Relaxed surfaces of Ni2Pd3Se5Te5 (Cm)

Miller indices refer to the conventional cell with roughly a = 33.2 Å, b = 3.9 Å, c = 8.4 Å, beta = 142.6°. A slab's termination, or an adsorbate's site, needn't be the most stable one. Unless it was free, the lattice is the bulk crystal's, which may come from another functional.

A (001) slab (4 Ni, 6 Pd, 10 Se and 10 Te atoms), relaxed in r2SCAN+rVV10 with the first 10 atoms held:
30
Lattice="3.7702 0 0 1.8851 16.7041 0 0 0 22.2638" pbc="T T F"
Se 3.77 4.099 9.749
Se 1.885 0.977 9.787
Se 1.885 14.644 9.815
Te 1.885 7.643 10.002
Te 3.77 11.203 10
Te 3.77 1.964 12.274
Te 1.885 5.52 12.283
Te 3.77 15.158 12.262
Se 3.77 9.021 12.448
Se 1.885 12.036 12.515
Te 1.885 5.138 7.117
Te 1.885 12.259 7.143
Te 3.77 8.672 7.164
Se 3.77 2.043 7.398
Se 3.77 15.772 7.353
Ni 1.885 3.045 8.584
Pd 3.77 6.374 8.572
Pd 1.885 9.959 8.59
Pd 3.77 13.499 8.568
Ni 1.885 16.699 8.603
Pd 1.885 3.208 13.69
Pd 3.77 6.789 13.665
Ni 1.885 9.982 13.67
Ni 3.77 13.028 13.659
Pd 1.885 16.367 13.674
Se 1.885 14.061 14.841
Se 1.885 7.954 14.932
Se 3.77 10.964 14.883
Te 1.885 0.913 15.143
Te 3.77 4.514 15.099
